Relaxed structures from a DFT study of interstitial Cl in amorphous In-Ga-Zn oxide (In:Ga:Zn = 1:1:4)

They can include metastable forms and reference structures, such as a clean host or a free molecule. Learned potentials proposed many of the starting structures, and made any amorphous part.

A periodic cell (Ga12In12O84Zn48), relaxed in r2SCAN:
156
Lattice="12.5209 0 0 0 12.5209 0 0 0 12.5209" pbc="T T T"
Zn 11.146 2.086 0.25
Zn 11.906 8.088 0.177
O 8.727 9.008 0.205
Zn 7.751 10.635 0.198
Ga 7.522 7.636 0.271
O 3.059 3.612 0.407
In 9.798 5.267 0.602
O 5.861 8.39 0.582
O 5.281 1.038 0.657
Ga 3.675 1.893 0.8
O 8.421 3.685 0.898
O 0.391 2.663 1.131
In 2.106 9.423 1.063
In 1.039 0.516 1.3
O 0.812 5.424 1.325
O 8.128 6.394 1.48
In 6.54 4.502 1.898
O 12.446 8.615 1.939
O 11.026 11.346 1.929
In 9.291 0.021 1.993
O 10.44 1.792 2.049
O 1.921 11.233 2.025
O 7.491 11.259 2.002
Zn 6.312 0.324 2.098
Ga 12.405 4.131 2.219
O 2.826 1.344 2.37
O 2.869 8.019 2.402
In 4.95 7.961 2.39
O 10.689 4.802 2.52
Zn 1.15 6.954 2.452
Zn 9.012 3.058 2.797
O 5.311 6.004 2.809
Ga 11.359 9.824 2.85
O 7.852 1.275 2.929
O 4.989 3.351 3.075
Zn 3.245 11.994 3.175
Zn 7.864 6.68 3.405
Zn 7.873 9.985 3.427
O 0.44 0.651 3.49
O 7.824 4.55 3.583
O 6.73 8.341 3.592
O 9.739 9.46 3.631
O 5.011 0.133 3.663
Zn 11.4 1.745 3.827
Zn 1.835 2.135 3.796
O 0.356 3.374 3.859
Zn 4.367 4.986 4.111
Zn 10.641 5.945 4.125
O 0.13 6.544 4.122
Ga 4.968 1.929 4.176
O 12.441 10.074 4.352
Ga 0.626 11.729 4.655
Zn 8.232 0.91 4.822
O 9.805 2.198 4.751
O 9.169 7.004 4.813
O 4.717 9.771 4.943
O 7.593 11.252 4.952
Zn 0.293 8.276 5.059
Zn 5.676 11.44 5.124
O 2.454 11.663 5.07
O 3.333 2.081 5.238
Zn 6.965 4.036 5.222
O 2.694 4.962 5.223
O 6.437 2.112 5.3
In 0.517 4.811 5.395
Zn 6.037 8.546 5.43
Zn 10.037 8.832 5.37
O 5.371 4.987 5.841
O 11.002 4.937 5.864
Zn 3.082 9.853 5.937
O 12.198 12.493 6.04
O 1.836 8.412 6.174
Zn 9.853 3.394 6.254
Zn 3.227 0.361 6.436
Ga 2.89 3.483 6.395
O 11.382 8.031 6.445
Zn 8.436 6.346 6.466
Zn 2.599 6.635 6.462
O 8.188 4.445 6.656
O 5.143 0.063 6.75
O 8.201 0.616 6.83
O 1.028 3.115 6.776
O 6.841 7.567 6.85
Zn 8.165 11.132 6.828
Ga 6.478 1.327 7.001
O 9.972 10.35 7.039
Ga 5.561 6.159 7.229
Zn 0.422 1.34 7.337
O 0.954 5.882 7.284
O 4.131 7.265 7.336
Ga 11.526 11.359 7.371
In 11.279 6.224 7.559
O 3.496 10.438 7.816
Zn 0.75 8.404 7.922
O 2.209 0.73 8.05
O 0.324 10.312 7.992
O 9.808 2.775 8.133
O 3.28 3.91 8.097
O 6.74 10.56 8.061
Zn 9.636 0.893 8.225
O 9.3 6.746 8.162
O 6.363 2.515 8.316
Zn 10.174 8.739 8.325
Zn 7.94 3.605 8.414
O 11.623 0.385 8.531
Zn 1.911 11.29 8.546
Zn 5.034 11.468 8.47
Zn 6.924 8.64 8.577
Zn 3.761 8.659 8.681
In 1.242 4.343 8.811
Zn 5.062 3.791 8.921
O 6.124 5.485 8.853
O 11.663 4.847 9.092
O 11.742 7.768 9.13
O 2.02 8.399 9.463
O 8.665 9.058 9.539
O 9.01 12.177 9.524
Zn 8.32 6.123 9.675
O 5.369 8.545 9.798
Zn 7.749 10.804 9.784
In 2.899 1.602 9.988
O 4.344 12.498 10.04
In 10.48 3.491 10.054
O 1.083 2.686 10.203
O 8.516 4.251 10.216
Zn 12.351 0.391 10.388
O 1.318 11.471 10.39
O 4.325 3.034 10.521
Zn 11.91 6.328 10.494
Zn 5.604 6.68 10.468
Zn 0.674 9.556 10.501
O 1.201 5.517 10.657
O 10.472 1.646 10.943
Zn 2.35 7.107 10.925
Ga 8.919 0.658 11.041
O 7.401 6.838 11.146
Zn 9.729 8.644 11.12
O 7.36 1.549 11.168
O 3.958 6.09 11.19
Zn 5.788 0.439 11.346
O 6.522 11.032 11.287
O 11.415 9.651 11.441
Zn 3.011 11.64 11.427
Zn 5.248 9.504 11.552
Zn 7.444 3.375 11.708
Ga 4.265 4.393 11.791
O 10.614 6.865 11.88
O 11.241 4.076 12.009
O 2.576 0.912 12.131
In 1.058 3.999 12.118
O 1.25 8.279 12.064
O 12.176 0.271 12.321
O 3.609 10.11 12.301
O 9.229 12.035 12.45
O 5.95 4.368 12.459
Zn 11.066 11.193 12.474

A periodic cell (Ga12In12O84Zn48), relaxed in r2SCAN:
156
Lattice="12.5209 0 0 0 12.5209 0 0 0 12.5209" pbc="T T T"
Zn 11.148 2.081 0.238
Zn 11.896 8.075 0.163
Ga 7.441 7.631 0.316
O 8.677 8.99 0.275
Zn 7.741 10.642 0.26
O 3.055 3.599 0.395
In 9.778 5.266 0.575
O 5.296 1.026 0.674
O 5.799 8.397 0.664
Ga 3.686 1.883 0.786
O 8.41 3.678 0.895
In 2.1 9.405 1.042
O 0.389 2.66 1.128
In 1.048 0.508 1.283
O 0.786 5.423 1.295
O 8.109 6.359 1.464
In 6.498 4.535 1.902
O 12.435 8.598 1.922
O 11.062 11.353 1.916
In 9.329 0.02 2.015
O 1.925 11.226 1.999
Zn 6.343 0.335 2.114
O 10.454 1.801 2.055
O 7.536 11.265 2.089
Ga 12.394 4.138 2.207
O 2.849 1.326 2.36
Zn 1.159 6.942 2.43
O 2.826 8.021 2.407
O 10.671 4.802 2.515
In 4.909 8.008 2.544
Zn 9.064 3.132 2.752
O 5.19 5.987 2.766
Ga 11.395 9.829 2.839
O 7.889 1.271 2.97
O 4.989 3.331 3.084
Zn 3.259 11.972 3.15
Zn 7.923 6.624 3.406
Zn 7.919 9.855 3.366
O 0.459 0.65 3.483
O 6.795 8.225 3.525
O 7.803 4.551 3.58
O 5.044 0.104 3.674
O 9.791 9.51 3.662
Zn 11.443 1.775 3.818
Zn 1.854 2.137 3.771
O 0.378 3.383 3.84
Zn 4.339 4.978 4.116
Zn 10.667 5.97 4.128
O 0.143 6.52 4.101
Ga 4.97 1.911 4.18
O 12.492 10.058 4.329
Ga 0.648 11.719 4.64
O 4.653 9.589 4.714
Zn 8.291 1.254 4.844
O 9.892 2.352 4.75
O 9.196 7.022 4.832
Zn 0.32 8.257 5.032
O 2.478 11.629 5.039
Zn 5.595 11.318 5.069
O 3.333 2.045 5.232
Zn 6.942 4.096 5.236
O 7.33 10.452 5.209
O 6.433 2.151 5.314
O 2.693 4.916 5.26
In 0.523 4.803 5.396
Zn 6.279 8.704 5.392
Zn 10.051 8.861 5.406
O 5.355 5.019 5.843
O 11.02 4.977 5.873
Zn 3.118 9.769 5.852
O 12.191 12.472 6.013
O 1.856 8.359 6.162
Zn 9.876 3.477 6.312
Zn 3.226 0.309 6.418
Ga 2.865 3.42 6.409
O 11.429 8.035 6.432
Zn 8.429 6.4 6.493
Zn 2.608 6.592 6.494
O 8.19 0.519 6.678
O 8.18 4.487 6.664
O 5.153 12.517 6.685
O 0.997 3.086 6.763
O 6.819 7.589 6.892
Zn 8.133 11.046 6.871
Ga 6.471 1.264 6.971
O 9.973 10.328 7.069
Ga 5.564 6.182 7.236
Zn 0.413 1.308 7.316
O 0.953 5.846 7.302
Ga 11.526 11.348 7.36
O 4.074 7.161 7.495
In 11.29 6.253 7.565
O 3.503 10.408 7.743
Zn 0.756 8.405 7.895
O 2.208 0.7 8.021
O 0.332 10.305 7.957
O 9.736 2.747 8.128
O 3.252 3.752 8.134
Zn 9.603 0.864 8.184
O 9.307 6.77 8.191
O 6.719 10.583 8.161
O 6.367 2.451 8.289
Zn 7.881 3.641 8.415
Zn 10.168 8.749 8.395
O 11.597 0.381 8.506
Zn 1.923 11.257 8.52
Zn 5.007 11.454 8.467
Zn 6.903 8.652 8.615
Zn 3.753 8.666 8.698
In 1.205 4.302 8.805
O 6.138 5.433 8.841
Zn 5.066 3.753 8.909
O 11.627 4.828 9.078
O 11.753 7.773 9.139
O 2.001 8.418 9.457
O 8.952 12.195 9.504
O 8.65 9.068 9.59
Zn 8.325 6.15 9.711
O 5.349 8.546 9.833
In 2.912 1.611 9.943
Zn 7.722 10.805 9.861
In 10.441 3.479 10.043
O 4.339 12.495 10.022
O 1.055 2.631 10.19
O 8.494 4.263 10.221
Zn 12.378 0.44 10.364
Zn 5.585 6.659 10.439
O 1.299 11.471 10.355
O 4.357 3.003 10.532
Zn 11.895 6.312 10.487
Zn 0.648 9.552 10.491
O 1.182 5.488 10.638
O 10.462 1.637 10.933
Zn 2.33 7.095 10.892
Ga 8.907 0.657 11.04
O 3.932 6.061 11.14
O 7.348 1.547 11.174
O 7.364 6.858 11.165
Zn 9.679 8.641 11.188
Zn 5.775 0.431 11.351
O 11.385 9.647 11.443
O 6.502 11.029 11.363
Zn 2.985 11.641 11.397
Zn 5.234 9.478 11.604
Zn 7.423 3.369 11.714
Ga 4.258 4.386 11.78
O 10.593 6.86 11.864
O 11.225 4.066 11.997
O 1.229 8.259 12.044
O 2.584 0.911 12.115
In 1.053 3.986 12.111
O 12.181 0.281 12.303
O 3.566 10.103 12.259
O 5.938 4.373 12.459
Zn 11.072 11.208 12.457
O 9.218 12.039 12.462

A periodic cell (ClGa12In12O84Zn48, charge -1), relaxed in r2SCAN:
157
Lattice="12.5209 0 0 0 12.5209 0 0 0 12.5209" pbc="T T T"
Zn 11.93 8.142 0.11
Zn 11.146 2.119 0.255
Ga 7.45 7.675 0.347
O 8.684 9.031 0.286
Zn 7.771 10.698 0.312
O 3.066 3.63 0.417
In 9.804 5.315 0.595
O 5.299 1.043 0.688
O 5.809 8.432 0.696
Ga 3.694 1.912 0.814
O 8.434 3.735 0.901
In 2.099 9.426 1.038
O 0.401 2.684 1.142
In 1.026 0.528 1.316
O 0.815 5.428 1.312
O 8.131 6.401 1.48
O 11.122 11.302 1.824
In 6.502 4.598 1.919
O 12.509 8.598 1.876
O 1.94 11.259 1.994
In 9.39 0.03 2.102
Zn 6.401 0.402 2.117
O 10.482 1.835 2.059
O 7.577 11.291 2.147
Ga 12.407 4.153 2.233
O 2.844 1.353 2.378
Zn 1.186 6.957 2.426
O 2.84 8.058 2.412
O 10.698 4.858 2.519
In 4.927 8.071 2.594
Zn 9.044 3.157 2.764
O 5.161 6.034 2.762
Ga 11.427 9.81 2.79
O 7.882 1.382 2.934
O 4.993 3.362 3.091
Zn 3.303 12.001 3.118
Zn 7.98 6.667 3.428
Zn 8.022 9.865 3.393
O 0.459 0.672 3.545
O 6.843 8.246 3.534
O 9.856 9.224 3.532
O 7.786 4.627 3.593
O 5.079 0.13 3.67
Zn 1.851 2.14 3.809
Zn 11.389 1.777 3.853
O 0.389 3.403 3.863
Zn 4.347 5.008 4.119
Zn 10.68 5.982 4.148
O 0.166 6.53 4.102
Ga 5.004 1.936 4.182
O 0.01 10.047 4.281
Ga 0.702 11.697 4.632
Cl 10.027 12.071 4.574
O 9.85 2.579 4.7
O 4.697 9.58 4.673
Zn 8.363 1.281 4.847
O 9.215 7.008 4.904
Zn 0.359 8.265 5.005
Zn 5.651 11.329 5.039
O 2.554 11.623 4.991
O 3.359 2.069 5.244
Zn 6.958 4.117 5.245
O 7.365 10.427 5.241
O 6.458 2.175 5.321
O 2.702 4.948 5.261
In 0.537 4.821 5.412
Zn 6.324 8.705 5.398
Zn 10.11 8.841 5.374
Zn 3.17 9.786 5.823
O 5.355 5.032 5.855
O 11.044 5.017 5.908
O 1.877 8.408 6.16
O 0.011 12.325 6.206
Zn 9.857 3.54 6.345
Zn 3.246 0.305 6.398
Ga 2.898 3.455 6.41
O 11.493 8.075 6.442
Zn 8.431 6.419 6.549
Zn 2.62 6.623 6.502
O 5.176 0.004 6.668
O 8.15 4.52 6.711
O 8.174 0.575 6.765
O 1.03 3.106 6.781
O 6.833 7.609 6.918
Zn 8.189 11.097 6.87
Ga 6.467 1.298 6.981
O 10.022 10.337 7.147
Ga 5.573 6.201 7.241
O 0.975 5.877 7.311
Zn 0.49 1.329 7.371
O 4.106 7.226 7.448
Ga 11.578 11.347 7.472
In 11.31 6.288 7.582
O 3.517 10.444 7.725
Zn 0.773 8.406 7.88
O 2.296 0.733 8.043
O 9.725 2.784 8.15
O 3.264 3.852 8.125
Zn 9.603 0.894 8.219
O 9.33 6.792 8.229
O 6.753 10.623 8.172
O 6.329 2.489 8.298
O 0.288 10.275 8.252
Zn 7.862 3.649 8.449
Zn 10.189 8.775 8.443
O 11.609 0.443 8.527
Zn 1.956 11.292 8.534
Zn 5.033 11.486 8.461
Zn 6.912 8.693 8.62
Zn 3.78 8.7 8.687
In 1.225 4.314 8.811
Zn 5.054 3.8 8.926
O 6.123 5.479 8.864
O 11.654 4.837 9.079
O 11.769 7.762 9.154
O 2.036 8.418 9.423
O 8.644 9.082 9.611
O 9 12.213 9.559
Zn 8.332 6.192 9.746
O 5.359 8.588 9.844
Zn 7.745 10.837 9.877
In 2.938 1.6 9.984
O 4.381 12.503 10.043
In 10.438 3.524 10.054
O 1.057 2.613 10.185
O 8.489 4.301 10.237
Zn 12.451 0.56 10.376
Zn 0.622 9.628 10.388
O 1.366 11.57 10.371
O 4.334 3.052 10.539
Zn 11.912 6.311 10.506
Zn 5.59 6.703 10.458
O 1.209 5.494 10.647
Zn 2.338 7.13 10.874
O 10.451 1.698 10.961
Ga 8.915 0.694 11.081
O 7.351 1.586 11.172
O 3.941 6.102 11.166
O 7.363 6.89 11.198
Zn 9.677 8.671 11.206
Zn 5.799 0.445 11.377
O 11.38 9.69 11.392
O 6.538 11.054 11.394
Zn 3.015 11.666 11.445
Zn 5.263 9.511 11.63
Zn 7.439 3.4 11.744
Ga 4.262 4.423 11.8
O 10.609 6.899 11.869
O 11.252 4.121 11.996
O 1.249 8.338 11.979
O 2.605 0.945 12.138
In 1.066 4.008 12.133
O 12.196 0.338 12.296
O 3.609 10.14 12.309
Zn 11.077 11.258 12.4
O 5.942 4.392 12.479
O 9.229 12.097 12.51

A periodic cell (ClGa12In12O84Zn48, charge -1), relaxed in HSE06:
157
Lattice="12.5209 0 0 0 12.5209 0 0 0 12.5209" pbc="T T T"
O 9.234 12.108 0.001
Zn 11.937 8.16 0.13
O 8.699 9.027 0.211
Zn 11.152 2.129 0.265
Ga 7.499 7.655 0.281
Zn 7.794 10.69 0.294
O 3.07 3.617 0.406
In 9.826 5.315 0.592
O 5.849 8.393 0.625
O 5.287 1.034 0.707
Ga 3.691 1.908 0.841
O 8.451 3.744 0.879
O 0.409 2.687 1.142
In 2.123 9.43 1.058
In 1.032 0.526 1.325
O 0.848 5.423 1.337
O 8.171 6.41 1.44
O 11.113 11.303 1.832
In 6.485 4.507 1.896
O 12.516 8.606 1.901
O 1.946 11.26 1.982
In 9.383 0.017 2.106
Zn 6.385 0.376 2.136
O 10.472 1.819 2.057
O 7.571 11.282 2.124
Ga 12.429 4.148 2.232
O 2.827 1.345 2.391
O 2.872 8.042 2.394
In 4.94 7.97 2.447
O 10.721 4.843 2.495
Zn 1.164 6.971 2.453
Zn 9.034 3.13 2.739
O 5.174 5.968 2.7
Ga 11.424 9.819 2.795
O 7.88 1.361 2.93
O 4.972 3.326 3.083
Zn 3.274 11.992 3.164
Zn 7.896 6.639 3.364
O 9.818 9.208 3.446
Zn 7.967 9.86 3.381
O 7.754 4.587 3.549
O 6.761 8.238 3.505
O 0.449 0.666 3.551
O 5.065 0.125 3.691
Zn 11.377 1.769 3.841
Zn 1.836 2.131 3.823
O 0.392 3.416 3.87
Zn 4.346 4.991 4.093
Zn 10.667 5.915 4.134
O 0.146 6.562 4.141
Ga 4.986 1.921 4.197
O 12.504 10.062 4.296
Cl 10.014 12.048 4.562
O 9.848 2.574 4.698
Ga 0.659 11.713 4.67
Zn 8.368 1.276 4.842
O 9.15 6.91 4.829
O 4.666 9.648 4.792
O 2.508 11.645 5.026
Zn 0.291 8.296 5.088
Zn 5.641 11.336 5.095
Zn 6.954 4.107 5.228
O 2.691 4.966 5.241
Zn 10.034 8.668 5.217
O 7.37 10.412 5.234
O 3.349 2.084 5.259
O 6.442 2.173 5.317
In 0.534 4.835 5.41
Zn 6.269 8.71 5.383
O 5.371 5.076 5.807
O 11.05 5.017 5.914
Zn 3.127 9.803 5.889
O 1.818 8.425 6.222
O 12.502 12.369 6.231
Zn 9.867 3.532 6.343
Zn 3.243 0.323 6.419
Ga 2.879 3.483 6.398
O 11.332 8.099 6.445
Zn 8.414 6.394 6.535
Zn 2.6 6.637 6.498
O 5.17 0.028 6.697
O 8.149 4.491 6.689
O 8.171 0.592 6.761
O 1.03 3.128 6.786
Zn 8.208 11.107 6.85
O 6.833 7.606 6.892
Ga 6.471 1.31 6.978
Ga 5.56 6.22 7.215
O 0.96 5.882 7.304
O 10.029 10.475 7.27
Zn 0.505 1.355 7.405
O 4.101 7.255 7.405
Ga 11.602 11.388 7.532
In 11.312 6.282 7.584
O 3.518 10.461 7.776
Zn 0.805 8.416 7.972
O 2.308 0.758 8.074
O 9.751 2.774 8.149
O 3.261 3.947 8.084
Zn 9.613 0.884 8.232
O 9.336 6.762 8.195
O 6.767 10.635 8.168
O 6.328 2.499 8.29
Zn 10.208 8.794 8.349
O 0.316 10.296 8.273
Zn 7.885 3.62 8.43
Zn 5.048 11.495 8.481
O 11.648 0.478 8.58
Zn 6.924 8.703 8.592
Zn 1.969 11.32 8.573
Zn 3.789 8.698 8.689
In 1.242 4.33 8.819
O 6.1 5.493 8.831
Zn 5.042 3.808 8.893
O 11.671 4.829 9.08
O 11.776 7.747 9.124
O 2.069 8.427 9.484
O 8.672 9.057 9.569
O 9 12.243 9.589
Zn 8.342 6.175 9.707
O 5.378 8.582 9.826
Zn 7.793 10.821 9.854
In 2.943 1.592 10.028
In 10.456 3.52 10.05
O 4.385 12.51 10.072
O 1.087 2.633 10.195
O 8.511 4.288 10.206
Zn 12.483 0.573 10.408
Zn 5.59 6.699 10.435
Zn 0.67 9.658 10.447
O 1.397 11.578 10.414
O 4.298 3.082 10.501
Zn 11.922 6.306 10.5
O 1.223 5.492 10.657
Zn 2.35 7.126 10.927
O 10.435 1.726 10.99
Ga 8.913 0.711 11.105
O 7.35 1.59 11.19
O 3.962 6.108 11.207
O 7.375 6.849 11.159
Zn 9.728 8.673 11.154
Zn 5.818 0.436 11.4
O 11.412 9.701 11.407
O 6.566 11.051 11.373
Zn 3.051 11.666 11.484
Zn 5.283 9.523 11.602
Zn 7.465 3.414 11.718
Ga 4.261 4.414 11.793
O 10.641 6.9 11.872
O 11.271 4.136 11.99
O 1.266 8.347 12.022
In 1.073 4.016 12.142
O 2.61 0.944 12.16
O 12.204 0.345 12.315
O 3.639 10.13 12.339
Zn 11.075 11.27 12.412
O 5.936 4.338 12.472

A periodic cell (Ga12In12O84Zn48), relaxed in HSE06:
156
Lattice="12.5209 0 0 0 12.5209 0 0 0 12.5209" pbc="T T T"
Zn 11.159 2.089 0.236
Zn 11.903 8.092 0.181
O 8.683 8.988 0.227
Ga 7.474 7.617 0.271
Zn 7.754 10.638 0.257
O 3.062 3.588 0.384
In 9.797 5.27 0.584
O 5.827 8.373 0.612
O 5.288 1.018 0.686
Ga 3.685 1.879 0.799
O 8.425 3.695 0.886
O 0.394 2.668 1.124
In 2.128 9.418 1.056
In 1.057 0.514 1.284
O 0.815 5.42 1.304
O 8.133 6.371 1.442
In 6.495 4.5 1.892
O 12.43 8.6 1.946
O 11.025 11.344 1.942
In 9.317 0.024 2.006
O 10.444 1.795 2.044
O 1.926 11.232 1.989
Zn 6.332 0.321 2.13
O 7.538 11.262 2.079
Ga 12.409 4.146 2.203
O 2.837 1.325 2.364
Zn 1.156 6.954 2.437
In 4.924 7.933 2.435
O 2.856 8.021 2.387
O 10.691 4.814 2.506
Zn 9.057 3.126 2.738
O 5.177 5.942 2.71
Ga 11.38 9.822 2.854
O 7.893 1.256 2.968
O 4.988 3.311 3.089
Zn 3.24 11.974 3.178
Zn 7.906 6.63 3.376
Zn 7.896 9.849 3.361
O 0.451 0.647 3.481
O 6.739 8.22 3.5
O 7.787 4.543 3.553
O 9.771 9.471 3.641
O 5.036 0.109 3.687
Zn 11.44 1.791 3.792
Zn 1.844 2.131 3.777
O 0.379 3.394 3.837
Zn 4.338 4.965 4.099
Zn 10.675 5.974 4.131
O 0.15 6.532 4.119
Ga 4.96 1.906 4.194
O 12.466 10.068 4.344
Ga 0.628 11.727 4.648
O 9.892 2.352 4.745
Zn 8.291 1.268 4.845
O 9.173 6.999 4.809
O 4.634 9.638 4.801
Zn 0.29 8.268 5.077
Zn 5.587 11.327 5.1
O 2.451 11.646 5.055
O 3.327 2.053 5.242
Zn 6.939 4.097 5.223
O 2.684 4.92 5.248
O 7.33 10.45 5.198
O 6.427 2.152 5.316
In 0.522 4.807 5.394
Zn 6.247 8.707 5.375
Zn 10.01 8.845 5.391
O 5.372 5.068 5.804
O 11.031 4.982 5.876
Zn 3.092 9.778 5.899
O 12.19 12.475 6.029
O 1.829 8.364 6.198
Zn 9.885 3.48 6.305
Zn 3.219 0.32 6.433
Ga 2.839 3.432 6.401
O 11.372 8.027 6.442
Zn 8.425 6.388 6.484
Zn 2.597 6.594 6.497
O 8.181 4.472 6.647
O 5.146 0.016 6.705
O 8.181 0.526 6.679
O 0.99 3.086 6.758
O 6.821 7.595 6.878
Zn 8.128 11.053 6.856
Ga 6.47 1.271 6.97
O 9.972 10.345 7.056
Ga 5.56 6.201 7.218
Zn 0.415 1.308 7.334
O 0.948 5.833 7.3
Ga 11.526 11.342 7.36
O 4.073 7.177 7.472
In 11.297 6.239 7.573
O 3.49 10.422 7.783
Zn 0.758 8.408 7.94
O 2.21 0.715 8.046
O 0.324 10.306 7.975
O 9.758 2.742 8.124
O 3.248 3.818 8.101
Zn 9.609 0.862 8.186
O 9.316 6.742 8.174
O 6.723 10.597 8.163
O 6.364 2.459 8.281
Zn 10.172 8.728 8.346
Zn 7.9 3.613 8.395
O 11.599 0.364 8.517
Zn 1.906 11.273 8.538
Zn 5.005 11.462 8.478
Zn 6.902 8.665 8.597
Zn 3.746 8.661 8.699
In 1.223 4.318 8.816
O 6.125 5.448 8.819
Zn 5.057 3.761 8.883
O 11.642 4.814 9.082
O 11.748 7.749 9.132
O 2.008 8.411 9.491
O 8.957 12.207 9.514
O 8.669 9.058 9.562
Zn 8.313 6.121 9.681
O 5.353 8.547 9.82
Zn 7.749 10.797 9.847
In 2.913 1.611 9.977
In 10.45 3.475 10.041
O 4.337 12.507 10.043
O 1.097 2.672 10.201
O 8.506 4.243 10.197
Zn 12.355 0.385 10.379
Zn 5.579 6.664 10.421
O 1.306 11.466 10.38
O 4.336 3.028 10.504
Zn 11.894 6.296 10.492
Zn 0.676 9.553 10.533
O 1.187 5.49 10.651
O 10.467 1.642 10.934
Zn 2.333 7.088 10.93
Ga 8.915 0.661 11.046
O 7.369 6.837 11.136
O 7.361 1.544 11.189
O 3.947 6.065 11.175
Zn 9.711 8.641 11.16
Zn 5.792 0.427 11.367
O 6.523 11.029 11.352
Zn 3.001 11.645 11.409
O 11.403 9.653 11.461
Zn 5.245 9.49 11.586
Zn 7.444 3.374 11.707
Ga 4.265 4.38 11.778
O 10.615 6.859 11.881
O 11.228 4.073 11.991
O 2.583 0.912 12.129
In 1.066 3.988 12.114
O 1.247 8.272 12.083
O 12.182 0.275 12.323
O 3.587 10.11 12.278
O 5.937 4.33 12.465
Zn 11.067 11.203 12.491
O 9.223 12.046 12.466
